Relaxed structures from a DFT study of interstitial H in amorphous In-Ga-Zn oxide (In:Ga:Zn = 1:1:4)

They can include metastable forms and reference structures, such as a clean host or a free molecule. Learned potentials proposed many of the starting structures, and made any amorphous part.

A periodic cell (Ga12HIn12O84Zn48, charge -1), relaxed in HSE06:
157
Lattice="12.4607 0 0 0 12.4607 0 0 0 12.4607" pbc="T T T"
Zn 3.912 3.02 0.04
O 7.505 7.796 0.042
Zn 5.863 12.069 0.03
Zn 2.293 0.437 0.143
O 2.569 9.876 0.073
Zn 9.426 10.387 0.061
Zn 11.542 8.197 0.325
O 7.853 11.629 0.336
Zn 7.613 5.821 0.404
O 11.665 1.463 0.523
Zn 6.917 2.725 0.518
In 2.426 7.927 0.589
O 3.289 4.823 0.677
O 4.127 0.048 0.768
Ga 4.546 6.078 1.103
In 0.125 3.089 1.311
O 5.473 9.877 1.396
Zn 3.708 10.727 1.442
Ga 11.834 12.368 1.404
O 8.463 1.928 1.508
O 5.278 2.841 1.504
O 10.478 3.85 1.453
Ga 10.493 5.74 1.513
O 0.62 7.83 1.468
O 1.166 11.892 1.543
O 10.132 9.235 1.568
O 6.142 5.63 1.72
Zn 8.486 8.236 1.722
O 8.793 6.301 1.921
Zn 8.092 0.145 2.089
O 3.694 7.299 2.225
Zn 4.633 1.14 2.307
O 0.987 4.627 2.448
Zn 2.781 3.921 2.458
H 11.415 6.186 2.664
Zn 5.312 8.374 2.671
O 3.003 2.012 2.879
O 6.179 0.216 3.114
In 9.289 3.012 3.089
O 7.25 8.738 3.143
O 11.196 12.064 3.051
Zn 5.761 3.86 3.231
O 3.096 10.525 3.22
Ga 1.339 11.041 3.228
Zn 7.333 6.147 3.261
Zn 6.706 10.685 3.29
Zn 0.705 7.867 3.432
O 0.132 2.349 3.481
In 10.518 10.123 3.494
O 8.605 11.285 3.491
O 7.653 4.178 3.62
O 4.013 4.73 3.649
O 0.151 9.747 3.622
Ga 1.766 1.715 4.149
In 12.324 4.696 4.23
Ga 3.732 6.459 4.276
O 5.456 7.121 4.253
Zn 11.505 0.949 4.382
O 9.556 1.504 4.585
O 10.39 4.068 4.634
O 2.237 7.421 4.578
O 1.38 12.399 4.56
O 12.087 6.754 4.715
Zn 5.864 1.135 4.862
O 8.319 6.758 4.893
Zn 3.935 10.961 4.856
O 5.826 10.188 5.028
O 5.609 3.006 5.163
Zn 8.65 12.315 5.154
Zn 8.621 4.886 5.268
Zn 10.268 7.151 5.258
In 6.815 8.292 5.26
O 10.391 9.103 5.331
Zn 3.798 3.724 5.564
O 2.275 2.54 5.693
O 4.401 0.201 5.815
O 3.493 5.622 6.088
Zn 1.408 6.524 6.084
O 7.134 0.501 6.312
O 11.92 1.333 6.261
O 0.571 4.731 6.273
O 2.665 10.528 6.264
In 10.15 2.571 6.401
Ga 1.406 11.872 6.369
Zn 5.879 11.48 6.537
O 8.456 3.686 6.707
Zn 12.057 9.141 6.721
O 12.377 11.001 6.825
O 9.346 11.462 6.79
O 10.017 6.253 7.024
Zn 9.315 9.572 6.967
In 6.482 3.399 7.109
O 6.394 5.529 7.155
O 4.781 7.989 7.151
O 7.69 8.464 7.153
In 0.876 2.719 7.269
Ga 4.707 6.171 7.327
Zn 3.801 1.161 7.434
Zn 8.066 6.412 7.54
O 1.17 7.997 7.497
In 3.069 9.049 7.512
O 4.393 3.114 7.646
Zn 11.62 5.263 7.575
Zn 11.032 12.204 7.582
O 1.858 0.622 7.735
Zn 8.24 0.213 7.958
O 11.409 3.4 7.974
O 9.78 1.351 8.146
O 5.258 10.538 8.088
O 10.716 8.905 8.21
Zn 6.168 8.832 8.337
Zn 10.257 7.154 8.82
O 1.857 3.442 9.047
O 3.959 5.773 8.987
O 4.903 0.776 9.111
Ga 3.595 3.958 9.107
O 6.997 3.119 9.157
O 11.952 6.273 9.33
Zn 0.865 0.062 9.352
Ga 10.598 2.411 9.455
O 8.563 6.366 9.504
Ga 5.71 11.627 9.473
O 11.54 11.66 9.483
O 7.497 11.917 9.528
O 2.907 8.875 9.584
In 0.937 7.761 9.679
Zn 10.87 9.914 9.897
O 12.268 1.675 9.995
Ga 5.746 2.14 10.061
Zn 8.192 4.422 10.065
O 6.091 8.142 10.091
Zn 4.073 7.212 10.269
O 10.073 3.902 10.427
O 4.41 3.285 10.638
Zn 8.157 7.9 10.624
Zn 3.192 10.451 10.745
Zn 1.116 2.838 10.762
Zn 11.308 5.303 10.93
O 9.298 9.421 10.877
O 1.824 11.861 10.921
O 9.641 1.425 10.998
O 12.351 8.99 11.032
Zn 8.141 0.306 11.138
Zn 11.242 0.338 11.143
O 5.135 10.816 11.054
O 2.032 6.841 11.213
O 6.434 1.336 11.589
O 0.206 4.216 11.891
O 7.849 4.142 12.018
In 5.857 8.967 12.007
Zn 0.694 10.533 11.953
Zn 1.685 5.276 12.188
O 4.455 7.371 12.186
Zn 9.621 2.92 12.308
O 10.716 6.503 12.32
O 2.056 2.329 12.449
O 11.304 11.278 12.449

A periodic cell (Ga12HIn12O84Zn48, charge -1), relaxed in r2SCAN:
157
Lattice="12.4607 0 0 0 12.4607 0 0 0 12.4607" pbc="T T T"
O 2.064 2.258 0.004
Zn 3.926 2.987 0.035
Zn 2.334 0.372 0.149
O 11.047 6.487 0.097
O 7.52 7.753 0.061
Zn 11.266 8.402 0.137
O 2.642 9.707 0.136
O 11.308 11.293 0.062
Zn 5.846 11.974 0.093
Zn 9.414 10.489 0.186
Zn 7.607 5.821 0.403
O 7.866 11.655 0.365
Zn 6.953 2.706 0.545
O 11.612 1.469 0.613
O 3.338 4.771 0.594
In 1.971 7.826 0.68
O 4.123 12.449 0.85
Ga 4.496 6.149 0.953
In 0.215 3.093 1.24
O 5.497 9.881 1.334
O 8.552 1.943 1.502
O 5.31 2.821 1.515
O 0.281 8.774 1.49
Zn 3.673 10.637 1.48
Ga 11.876 12.366 1.472
O 10.6 3.967 1.583
O 1.195 11.814 1.616
O 6.084 5.718 1.733
Ga 10.595 5.856 1.746
O 9.951 9.312 1.708
Zn 8.347 8.277 1.766
O 8.847 6.342 1.916
Zn 8.087 0.184 2.122
O 3.62 7.304 2.152
Zn 4.644 1.132 2.325
Zn 2.841 3.946 2.383
O 1.024 4.649 2.373
Zn 5.168 8.477 2.676
O 3.047 2.051 2.908
O 6.216 0.218 3.125
In 9.387 3.009 3.112
Zn 5.754 3.866 3.205
Zn 7.363 6.079 3.158
Zn 0.395 7.89 3.249
O 7.128 8.739 3.205
O 11.399 11.952 3.17
O 3.081 10.434 3.283
Ga 1.307 10.973 3.342
O 11.334 6.49 3.414
Zn 6.738 10.694 3.364
O 0.152 2.363 3.491
O 8.628 11.338 3.544
O 7.676 4.125 3.568
In 10.477 10.113 3.556
O 4.011 4.762 3.661
Ga 3.486 6.511 4.034
O 0.223 9.683 4.136
Ga 1.796 1.741 4.163
In 12.405 4.661 4.173
O 1.671 6.831 4.292
Zn 11.571 0.935 4.431
O 4.926 7.576 4.4
O 9.624 1.473 4.596
O 1.446 12.418 4.61
O 10.419 4.075 4.703
Zn 5.863 1.158 4.838
O 8.102 6.683 4.83
Zn 3.971 10.985 4.867
Zn 10.073 7.041 4.981
O 5.617 3.026 5.121
O 5.871 10.3 5.121
Zn 8.645 12.352 5.215
Zn 8.517 4.822 5.273
In 6.644 8.275 5.297
O 10.441 8.931 5.302
Zn 3.814 3.775 5.525
O 2.22 2.68 5.678
O 4.408 0.243 5.816
O 3.443 5.697 6.095
O 0.435 4.903 6.218
Zn 1.616 6.452 6.244
Zn 12.327 9.263 6.198
O 11.978 1.335 6.302
O 2.688 10.552 6.284
O 7.152 0.623 6.391
In 10.199 2.572 6.417
Ga 1.441 11.925 6.434
Zn 5.904 11.579 6.61
O 8.491 3.661 6.747
O 9.973 6.31 6.849
O 9.363 11.429 6.798
O 12.423 11.024 6.913
O 6.438 5.458 6.972
Zn 9.458 9.515 6.967
In 6.518 3.288 7.108
O 7.779 8.444 7.068
In 0.894 2.742 7.313
Ga 4.786 6.157 7.251
O 4.947 7.981 7.252
O 1.27 8.082 7.287
Zn 3.851 1.119 7.486
Zn 11.478 5.289 7.54
Zn 8.042 6.401 7.488
O 4.417 3.051 7.588
In 3.298 9.187 7.601
Zn 11.043 12.189 7.639
O 1.898 0.669 7.812
Zn 8.283 0.197 8.018
O 11.44 3.43 8.013
O 5.22 10.518 8.084
O 9.822 1.35 8.181
Zn 6.363 8.872 8.333
O 10.794 8.927 8.28
Zn 10.152 7.212 8.736
O 1.902 3.601 9.033
O 4.272 5.654 8.953
O 5.005 0.717 9.088
Ga 3.718 3.901 9.081
O 7.027 3.106 9.193
O 11.789 6.288 9.282
Zn 0.887 0.042 9.449
In 0.775 7.848 9.383
Ga 10.638 2.428 9.51
O 8.532 6.354 9.476
Ga 5.742 11.531 9.534
O 11.517 11.713 9.541
O 2.902 8.767 9.602
O 7.538 11.886 9.58
H 1.732 5.381 9.662
Zn 11.027 9.925 9.947
O 12.331 1.708 10.037
Ga 5.809 2.066 10.092
Zn 8.228 4.423 10.085
O 6.784 8.811 10.115
O 1.88 6.162 10.237
Zn 3.715 6.976 10.238
O 10.124 3.938 10.5
O 4.404 3.149 10.623
Zn 8.396 7.936 10.725
Zn 1.211 2.886 10.762
Zn 3.108 10.332 10.809
O 9.674 1.458 11.033
Zn 11.379 5.353 10.994
O 0.102 9.005 10.956
O 1.792 11.779 11.013
O 5.031 10.822 11.081
Zn 8.17 0.338 11.174
Zn 11.278 0.357 11.218
O 9.809 9.152 11.283
O 6.449 1.289 11.649
O 0.321 4.245 11.859
O 4.619 7.211 11.889
In 5.843 8.919 11.938
O 7.884 4.135 12.057
Zn 1.62 5.555 12.289
Zn 0.73 10.401 12.273
Zn 9.672 2.971 12.369

A periodic cell (Ga12HIn12O84Zn48, charge -1), relaxed in HSE06:
157
Lattice="12.4607 0 0 0 12.4607 0 0 0 12.4607" pbc="T T T"
O 2.064 2.256 0.011
Zn 3.924 2.993 0.03
O 11.045 6.475 0.101
O 7.524 7.762 0.055
Zn 11.271 8.389 0.119
O 2.634 9.706 0.137
O 11.321 11.304 0.065
Zn 5.845 11.968 0.079
Zn 2.335 0.368 0.157
Zn 9.43 10.494 0.192
Zn 7.599 5.83 0.413
O 7.874 11.664 0.363
Zn 6.95 2.709 0.543
O 11.631 1.472 0.63
O 3.34 4.767 0.607
In 1.974 7.83 0.673
Ga 4.489 6.149 0.948
O 4.127 12.44 0.853
In 0.208 3.102 1.237
O 5.491 9.852 1.307
O 8.547 1.954 1.511
O 5.309 2.821 1.517
O 0.283 8.761 1.474
Zn 3.682 10.624 1.481
Ga 11.887 12.367 1.478
O 10.596 3.966 1.602
O 1.197 11.817 1.628
O 6.079 5.741 1.73
O 9.953 9.321 1.718
Ga 10.596 5.853 1.75
Zn 8.355 8.278 1.761
O 8.851 6.346 1.917
Zn 8.074 0.19 2.119
O 3.633 7.311 2.144
Zn 4.641 1.13 2.32
Zn 2.835 3.944 2.394
O 1.01 4.627 2.391
Zn 5.207 8.451 2.659
O 3.054 2.054 2.938
O 6.217 0.227 3.139
In 9.372 3.009 3.117
Zn 5.74 3.856 3.217
Zn 7.374 6.064 3.157
Zn 0.398 7.891 3.243
O 7.144 8.753 3.206
O 11.392 11.959 3.167
O 3.079 10.449 3.284
Ga 1.313 10.981 3.347
O 11.341 6.476 3.415
Zn 6.756 10.707 3.399
O 0.157 2.364 3.512
In 10.482 10.124 3.548
O 8.64 11.344 3.544
O 7.666 4.12 3.566
O 4.005 4.768 3.665
Ga 3.503 6.522 4.016
O 0.218 9.694 4.12
Ga 1.796 1.742 4.18
In 12.372 4.627 4.167
O 1.714 6.892 4.287
Zn 11.566 0.942 4.433
O 4.974 7.535 4.386
O 9.626 1.483 4.597
O 1.446 12.42 4.621
O 10.402 4.064 4.702
O 8.109 6.679 4.83
Zn 5.868 1.157 4.872
Zn 3.963 10.972 4.877
Zn 10.074 7.047 4.982
O 5.612 3.029 5.142
O 5.858 10.277 5.118
Zn 8.659 12.353 5.215
Zn 8.513 4.814 5.272
In 6.661 8.271 5.276
O 10.443 8.941 5.284
Zn 3.803 3.78 5.529
O 2.209 2.678 5.699
O 4.404 0.234 5.826
O 3.447 5.694 6.101
O 0.422 4.923 6.178
Zn 1.621 6.455 6.213
Zn 12.327 9.277 6.19
O 11.963 1.333 6.313
O 2.692 10.546 6.304
O 7.155 0.571 6.379
In 10.188 2.568 6.422
Ga 1.451 11.921 6.439
Zn 5.889 11.554 6.606
O 8.47 3.635 6.729
O 9.97 6.301 6.847
O 9.382 11.434 6.798
O 12.439 11.024 6.923
O 6.436 5.482 6.985
O 7.761 8.457 7.049
Zn 9.455 9.519 6.955
In 6.501 3.336 7.122
In 0.886 2.718 7.323
Ga 4.777 6.165 7.255
O 4.913 7.983 7.268
O 1.27 8.072 7.3
Zn 3.853 1.119 7.492
Zn 11.489 5.283 7.525
Zn 8.042 6.429 7.494
O 4.422 3.05 7.6
In 3.273 9.173 7.608
Zn 11.049 12.191 7.638
O 1.894 0.665 7.815
Zn 8.289 0.194 8.008
O 11.445 3.424 7.998
O 5.213 10.522 8.095
O 9.815 1.365 8.185
Zn 6.344 8.878 8.322
O 10.77 8.932 8.275
Zn 10.173 7.202 8.721
O 1.9 3.592 9.027
O 4.269 5.647 8.95
O 5.004 0.719 9.095
Ga 3.711 3.901 9.079
O 7.01 3.126 9.193
O 11.802 6.284 9.274
In 0.789 7.829 9.388
Zn 0.885 0.037 9.456
Ga 10.638 2.427 9.509
O 8.542 6.372 9.474
Ga 5.743 11.537 9.534
O 11.516 11.719 9.543
O 2.895 8.765 9.602
O 7.532 11.898 9.575
H 1.738 5.369 9.652
Zn 11.032 9.923 9.936
O 12.329 1.711 10.035
Ga 5.803 2.074 10.086
Zn 8.225 4.437 10.089
O 6.768 8.805 10.107
O 1.883 6.148 10.225
Zn 3.715 6.969 10.237
O 10.122 3.936 10.489
O 4.398 3.149 10.617
Zn 8.39 7.957 10.72
Zn 1.206 2.884 10.767
Zn 3.113 10.329 10.817
O 0.105 8.997 10.932
O 9.678 1.46 11.041
Zn 11.381 5.346 10.991
O 1.795 11.777 11.016
O 5.038 10.817 11.074
Zn 8.163 0.349 11.17
Zn 11.28 0.366 11.222
O 9.815 9.159 11.283
O 6.444 1.298 11.641
O 0.323 4.244 11.867
O 4.635 7.196 11.88
In 5.843 8.904 11.926
O 7.885 4.144 12.06
Zn 1.629 5.554 12.291
Zn 0.729 10.395 12.263
Zn 9.658 2.978 12.368

A periodic cell (Ga12HIn12O84Zn48, charge -1), relaxed in r2SCAN:
157
Lattice="12.4607 0 0 0 12.4607 0 0 0 12.4607" pbc="T T T"
O 2.058 2.254 0.003
Zn 3.923 2.974 0.038
O 11.299 11.297 0.047
Zn 2.32 0.366 0.136
O 11.021 6.48 0.094
O 7.529 7.752 0.069
Zn 11.248 8.393 0.127
O 2.637 9.699 0.147
Zn 5.844 11.972 0.098
Zn 9.416 10.481 0.179
Zn 7.609 5.817 0.413
O 7.863 11.646 0.367
Zn 6.954 2.701 0.547
O 11.6 1.493 0.58
O 3.34 4.758 0.603
In 1.971 7.807 0.671
O 4.112 12.452 0.841
Ga 4.494 6.137 0.966
In 0.208 3.097 1.249
O 5.496 9.883 1.34
O 0.273 8.755 1.444
O 8.551 1.932 1.504
O 5.309 2.815 1.517
Zn 3.676 10.641 1.474
Ga 11.846 12.39 1.453
O 10.595 3.97 1.593
O 1.166 11.829 1.604
O 6.081 5.708 1.744
O 9.944 9.323 1.714
Ga 10.588 5.859 1.752
Zn 8.346 8.284 1.781
O 8.841 6.345 1.928
Zn 8.094 0.169 2.132
O 3.607 7.295 2.154
Zn 4.634 1.127 2.323
Zn 2.833 3.94 2.391
O 1.022 4.659 2.371
Zn 5.14 8.48 2.682
O 3.04 2.048 2.914
O 6.202 0.21 3.125
In 9.377 3.012 3.113
O 11.279 12.038 3.125
Zn 5.745 3.868 3.204
Zn 7.357 6.087 3.165
O 7.098 8.715 3.209
Zn 0.373 7.934 3.258
O 3.084 10.44 3.276
Ga 1.313 10.979 3.317
O 11.326 6.507 3.413
Zn 6.726 10.681 3.369
O 0.145 2.376 3.489
O 7.667 4.128 3.57
In 10.497 10.14 3.566
O 8.602 11.327 3.565
O 4 4.769 3.667
Ga 3.458 6.513 4.04
O 0.165 9.741 4.037
Ga 1.782 1.74 4.165
In 12.399 4.685 4.173
O 1.646 6.847 4.297
Zn 11.546 0.955 4.424
O 4.876 7.603 4.417
O 9.589 1.497 4.616
O 1.424 12.416 4.596
O 10.411 4.088 4.702
Zn 5.834 1.152 4.831
O 8.092 6.686 4.841
Zn 3.969 10.961 4.874
Zn 10.062 7.055 4.978
O 5.603 3.023 5.114
O 5.871 10.298 5.136
Zn 8.613 12.372 5.215
Zn 8.507 4.822 5.267
In 6.613 8.261 5.302
O 10.412 8.944 5.322
Zn 3.801 3.773 5.526
O 2.21 2.675 5.682
O 4.39 0.23 5.813
O 3.418 5.696 6.1
O 0.429 4.91 6.219
Zn 1.595 6.472 6.25
O 11.955 1.347 6.294
O 2.68 10.528 6.285
O 7.121 0.652 6.408
In 10.188 2.596 6.419
Ga 1.422 11.887 6.408
Zn 12.109 9.188 6.543
Zn 5.89 11.585 6.62
O 8.487 3.695 6.769
O 9.325 11.449 6.803
O 9.982 6.322 6.853
Zn 9.346 9.541 6.935
O 12.379 11.034 6.879
O 6.425 5.451 6.955
In 6.514 3.271 7.098
O 7.74 8.423 7.08
Ga 4.773 6.145 7.245
In 0.884 2.726 7.314
O 4.919 7.97 7.264
O 1.238 8.062 7.359
Zn 3.83 1.106 7.482
Zn 11.483 5.292 7.547
Zn 8.039 6.371 7.488
O 4.411 3.034 7.582
In 3.273 9.175 7.619
Zn 11.023 12.212 7.622
O 1.88 0.641 7.79
Zn 8.259 0.221 8.028
O 11.438 3.434 8.019
O 5.202 10.513 8.09
O 9.808 1.361 8.176
O 10.775 8.95 8.206
Zn 6.326 8.857 8.347
Zn 10.159 7.221 8.719
O 1.901 3.582 9.033
O 4.289 5.628 8.95
O 4.987 0.712 9.093
Ga 3.719 3.879 9.079
O 7.022 3.096 9.19
O 11.784 6.298 9.3
Zn 0.886 0.022 9.436
Ga 10.632 2.423 9.508
O 8.545 6.349 9.47
In 0.833 7.786 9.466
Ga 5.725 11.527 9.539
O 11.511 11.7 9.514
O 2.924 8.733 9.629
O 7.522 11.881 9.579
H 1.76 5.318 9.666
Zn 11.04 9.91 9.925
O 12.328 1.694 10.019
Ga 5.805 2.057 10.093
Zn 8.224 4.411 10.091
O 6.771 8.786 10.121
O 1.922 6.095 10.249
Zn 3.76 6.939 10.246
O 10.118 3.924 10.508
O 4.403 3.141 10.626
Zn 8.39 7.92 10.725
Zn 1.197 2.871 10.765
Zn 3.102 10.32 10.822
O 0.096 9.007 10.945
O 9.667 1.44 11.021
Zn 11.362 5.342 11.003
O 1.783 11.763 11.007
O 5.028 10.812 11.089
Zn 8.163 0.324 11.177
Zn 11.272 0.34 11.19
O 9.808 9.147 11.255
O 6.446 1.283 11.652
O 0.312 4.237 11.859
O 4.631 7.199 11.906
In 5.847 8.914 11.95
O 7.883 4.132 12.062
Zn 1.627 5.53 12.294
Zn 0.716 10.382 12.31
Zn 9.683 2.939 12.377

A periodic cell (Ga12HIn12O84Zn48, charge -1), relaxed in HSE06:
157
Lattice="12.4607 0 0 0 12.4607 0 0 0 12.4607" pbc="T T T"
O 2.059 2.251 0.011
Zn 3.921 2.977 0.033
O 11.307 11.31 0.047
Zn 2.323 0.361 0.141
O 11.016 6.467 0.097
O 7.529 7.76 0.064
Zn 11.252 8.376 0.105
O 2.636 9.699 0.149
Zn 5.843 11.969 0.082
Zn 9.431 10.484 0.188
Zn 7.604 5.826 0.423
O 7.87 11.655 0.366
Zn 6.95 2.704 0.546
O 11.611 1.502 0.592
O 3.343 4.752 0.616
In 1.984 7.811 0.661
O 4.119 12.443 0.845
Ga 4.49 6.134 0.961
In 0.2 3.106 1.248
O 5.495 9.85 1.315
O 0.28 8.739 1.413
O 8.547 1.943 1.513
O 5.307 2.814 1.52
Zn 3.693 10.626 1.476
Ga 11.85 12.397 1.453
O 10.592 3.97 1.615
O 1.163 11.838 1.604
O 6.078 5.73 1.741
O 9.947 9.333 1.724
Ga 10.589 5.857 1.757
Zn 8.357 8.285 1.775
O 8.846 6.349 1.93
Zn 8.083 0.174 2.131
O 3.624 7.302 2.145
Zn 4.63 1.124 2.32
Zn 2.828 3.937 2.401
O 1.009 4.64 2.389
Zn 5.192 8.445 2.662
O 3.046 2.051 2.946
O 6.204 0.22 3.141
In 9.36 3.013 3.118
O 11.271 12.051 3.117
Zn 5.731 3.858 3.217
Zn 7.369 6.072 3.165
Zn 0.38 7.942 3.245
O 7.124 8.736 3.212
O 3.08 10.466 3.274
Ga 1.316 10.998 3.31
O 11.337 6.495 3.412
Zn 6.744 10.697 3.406
O 0.15 2.38 3.508
O 7.657 4.124 3.571
In 10.507 10.153 3.558
O 8.616 11.334 3.567
O 3.993 4.772 3.67
Ga 3.479 6.524 4.022
O 0.156 9.759 3.985
Ga 1.782 1.743 4.184
In 12.364 4.65 4.165
O 1.696 6.921 4.29
Zn 11.54 0.964 4.423
O 4.942 7.547 4.396
O 9.589 1.507 4.617
O 1.421 12.419 4.605
O 10.394 4.077 4.701
O 8.105 6.685 4.84
Zn 5.841 1.153 4.867
Zn 3.957 10.951 4.883
Zn 10.07 7.065 4.981
O 5.597 3.027 5.136
O 5.855 10.273 5.132
Zn 8.628 12.372 5.218
Zn 8.508 4.818 5.268
In 6.637 8.259 5.281
O 10.424 8.954 5.311
Zn 3.787 3.779 5.53
O 2.192 2.678 5.703
O 4.385 0.221 5.822
O 3.421 5.697 6.102
O 0.411 4.944 6.173
Zn 1.599 6.482 6.213
O 11.938 1.341 6.304
O 2.682 10.522 6.306
O 7.124 0.595 6.393
In 10.175 2.591 6.423
Ga 1.427 11.879 6.41
Zn 12.096 9.187 6.597
Zn 5.872 11.558 6.615
O 8.466 3.67 6.751
O 9.342 11.45 6.806
O 9.979 6.316 6.855
Zn 9.345 9.542 6.922
O 12.393 11.029 6.888
O 6.422 5.479 6.968
In 6.495 3.325 7.112
O 7.724 8.439 7.063
Ga 4.762 6.155 7.246
In 0.876 2.691 7.33
O 4.883 7.974 7.278
O 1.236 8.05 7.38
Zn 3.832 1.103 7.489
Zn 11.496 5.287 7.531
Zn 8.039 6.401 7.496
O 4.413 3.033 7.593
In 3.248 9.165 7.63
Zn 11.027 12.214 7.618
O 1.874 0.634 7.79
Zn 8.263 0.217 8.018
O 11.445 3.428 8
O 5.192 10.517 8.102
O 9.799 1.376 8.178
O 10.757 8.949 8.208
Zn 6.306 8.865 8.335
Zn 10.179 7.205 8.713
O 4.282 5.62 8.943
O 1.898 3.57 9.029
O 4.985 0.713 9.1
Ga 3.71 3.878 9.076
O 7.002 3.117 9.189
O 11.797 6.29 9.295
Zn 0.883 0.012 9.442
Ga 10.632 2.422 9.505
O 8.551 6.366 9.47
In 0.844 7.765 9.477
Ga 5.725 11.533 9.539
O 11.508 11.704 9.512
O 2.916 8.73 9.631
O 7.515 11.892 9.574
H 1.765 5.306 9.66
Zn 11.044 9.911 9.922
O 12.325 1.696 10.012
Ga 5.798 2.064 10.086
Zn 8.221 4.421 10.097
O 6.752 8.777 10.112
O 1.925 6.078 10.241
Zn 3.76 6.932 10.243
O 10.116 3.921 10.495
O 4.396 3.141 10.62
Zn 8.38 7.94 10.722
Zn 1.191 2.867 10.773
Zn 3.106 10.319 10.829
O 0.1 9.001 10.923
O 9.67 1.442 11.024
Zn 11.364 5.331 11.002
O 1.785 11.76 11.009
O 5.034 10.808 11.082
Zn 8.155 0.334 11.173
Zn 11.272 0.346 11.188
O 9.811 9.153 11.256
O 6.441 1.293 11.642
O 0.314 4.235 11.869
O 4.646 7.182 11.896
In 5.844 8.899 11.937
O 7.885 4.14 12.066
Zn 1.638 5.527 12.296
Zn 0.715 10.371 12.315
Zn 9.672 2.94 12.377
